Relaxed structures: Fm-3m Cu(111) on P63/mmc Li3P(10-10)

6 cells of Cu(111) on 1 of Li3P(10-10), with [1-21] along [1-210]; the film is strained by −0.5% and −3.4% in the plane and +1.4% along its normal. The learned potential PET-MAD placed the film on the substrate, for up to three pairs of terminations. DFT then relaxed up to 6 Å on each side of the interface, with the rest of the substrate held and the rest of the film rigid, and the same atoms of each slab alone.

The interface (36 Cu, 42 Li and 14 P atoms), relaxed in r2SCAN+rVV10:
92
Lattice="4.221 0 0 0 7.5338 0 0 0 50.4" pbc="T T F"
Li 2.117 5.649 6.75
Li 0.002 0.558 8.018
Li 4.218 3.203 8.019
P 0.005 5.648 7.962
P 2.112 1.881 9.021
Li 2.108 4.408 9.153
Li 2.113 6.889 9.157
Li 0.001 1.877 10.329
Li 0.002 5.645 10.377
Li 2.108 0.635 11.562
Li 2.11 3.132 11.561
P 2.112 5.651 11.583
P 0 1.883 12.775
Li 0 4.399 12.775
Li 0 6.902 12.775
Li 2.111 1.883 13.993
Li 2.111 5.65 13.993
Li 0 0.632 15.212
Li 0 3.135 15.212
P 0 5.65 15.212
P 2.111 1.883 16.43
Li 2.111 4.399 16.43
Li 2.111 6.902 16.43
Li 0 1.883 17.649
Li 0 5.65 17.649
Li 2.111 0.632 18.867
Li 2.111 3.135 18.867
P 2.111 5.65 18.867
P 0 1.883 20.086
Li 0 4.399 20.086
Li 0 6.902 20.086
Li 2.111 1.883 21.304
Li 2.111 5.65 21.304
Li 0 0.632 22.523
Li 0 3.135 22.523
P 0 5.65 22.523
P 2.111 1.883 23.741
Li 2.111 4.399 23.741
Li 2.111 6.902 23.741
Li 0 1.883 24.96
Li 0 5.65 24.96
Li 2.111 0.632 26.178
Li 2.111 3.135 26.178
P 2.111 5.65 26.178
Li 4.22 4.44 27.226
P 4.217 1.878 27.336
Li 4.217 6.934 27.563
Li 2.106 5.506 28.605
Li 2.103 1.535 28.7
Li 4.202 3.077 29.363
P 4.215 5.554 29.894
Li 0.009 0.612 30.896
Li 2.104 4.481 31.024
Li 2.117 6.822 31.071
P 2.121 1.97 31.238
Li 4.208 3.428 31.559
Cu 1.534 0.629 33.252
Cu 3.632 1.872 33.401
Cu 1.576 3.17 33.358
Cu 1.542 5.664 33.433
Cu 3.648 6.894 33.424
Cu 3.648 4.455 33.583
Cu 0.907 1.893 35.424
Cu 0.909 6.947 35.447
Cu 3.006 0.643 35.474
Cu 3.022 3.134 35.524
Cu 0.935 4.393 35.501
Cu 3.017 5.686 35.565
Cu 0.276 0.649 37.55
Cu 0.295 5.671 37.548
Cu 2.384 1.893 37.564
Cu 0.284 3.146 37.569
Cu 2.4 4.404 37.588
Cu 2.388 6.935 37.58
Cu 1.722 0.643 39.648
Cu 3.833 1.899 39.648
Cu 1.722 3.155 39.648
Cu 3.833 4.41 39.648
Cu 1.722 5.666 39.648
Cu 3.833 6.921 39.648
Cu 3.146 0.637 41.703
Cu 1.035 1.893 41.703
Cu 3.146 3.148 41.703
Cu 1.035 4.404 41.703
Cu 3.146 5.66 41.703
Cu 1.035 6.915 41.703
Cu 0.354 0.637 43.759
Cu 2.464 1.893 43.759
Cu 0.354 3.148 43.759
Cu 2.464 4.404 43.759
Cu 0.354 5.66 43.759
Cu 2.464 6.915 43.759

The slab of P63/mmc Li3P(10-10) alone (42 Li and 14 P atoms), relaxed in r2SCAN+rVV10:
56
Lattice="4.221 0 0 0 7.5338 0 0 0 40.32" pbc="T T F"
Li 2.117 5.649 7.434
P 0.005 5.648 8.646
Li 0.002 0.558 8.703
Li 4.218 3.203 8.703
P 2.112 1.881 9.705
Li 2.108 4.408 9.838
Li 2.113 6.889 9.842
Li 0.001 1.877 11.013
Li 0.002 5.645 11.061
Li 2.108 0.635 12.247
Li 2.11 3.132 12.246
P 2.112 5.651 12.268
P 0 1.883 13.459
Li 0 4.399 13.459
Li 0 6.902 13.459
Li 2.111 1.883 14.678
Li 2.111 5.65 14.678
Li 0 0.632 15.896
Li 0 3.135 15.896
P 0 5.65 15.896
P 2.111 1.883 17.115
Li 2.111 4.399 17.115
Li 2.111 6.902 17.115
Li 0 1.883 18.333
Li 0 5.65 18.333
Li 2.111 0.632 19.552
Li 2.111 3.135 19.552
P 2.111 5.65 19.552
P 0 1.883 20.77
Li 0 4.399 20.77
Li 0 6.902 20.77
Li 2.111 1.883 21.989
Li 2.111 5.65 21.989
Li 0 0.632 23.207
Li 0 3.135 23.207
P 0 5.65 23.207
P 2.111 1.883 24.426
Li 2.111 4.399 24.426
Li 2.111 6.902 24.426
Li 0 1.883 25.644
Li 0 5.65 25.644
Li 2.111 0.632 26.863
Li 2.111 3.135 26.863
P 2.111 5.65 26.863
P 0 1.884 28.053
Li 4.221 4.403 28.076
Li 0 6.899 28.076
Li 2.11 1.88 29.26
Li 2.11 5.65 29.312
Li 4.219 0.642 30.479
Li 4.221 3.124 30.48
P 4.22 5.651 30.621
Li 2.11 4.327 31.619
Li 2.107 6.975 31.627
P 2.109 1.884 31.67
Li 0.002 1.881 32.886

The strained slab of Fm-3m Cu(111) alone (36 Cu atoms), relaxed in r2SCAN+rVV10:
36
Lattice="4.221 0 0 0 7.5338 0 0 0 24" pbc="T T F"
Cu 1.55 0.644 6.83
Cu 3.66 1.9 6.83
Cu 1.55 3.156 6.83
Cu 3.66 4.411 6.83
Cu 1.55 5.667 6.83
Cu 3.66 6.923 6.83
Cu 3.006 0.644 8.887
Cu 0.896 1.9 8.887
Cu 3.006 3.155 8.887
Cu 0.896 4.411 8.887
Cu 3.006 5.667 8.888
Cu 0.896 6.922 8.887
Cu 0.267 0.644 10.96
Cu 2.377 1.9 10.96
Cu 0.267 3.155 10.96
Cu 2.377 4.411 10.96
Cu 0.267 5.667 10.96
Cu 2.377 6.922 10.96
Cu 1.686 0.644 13.03
Cu 3.796 1.899 13.03
Cu 1.686 3.155 13.03
Cu 3.796 4.411 13.03
Cu 1.686 5.666 13.03
Cu 3.796 6.922 13.03
Cu 3.11 0.638 15.084
Cu 0.999 1.893 15.084
Cu 3.11 3.149 15.084
Cu 0.999 4.404 15.084
Cu 3.11 5.66 15.084
Cu 0.999 6.916 15.084
Cu 0.318 0.638 17.14
Cu 2.428 1.893 17.14
Cu 0.318 3.149 17.14
Cu 2.428 4.405 17.14
Cu 0.318 5.66 17.14
Cu 2.428 6.916 17.14
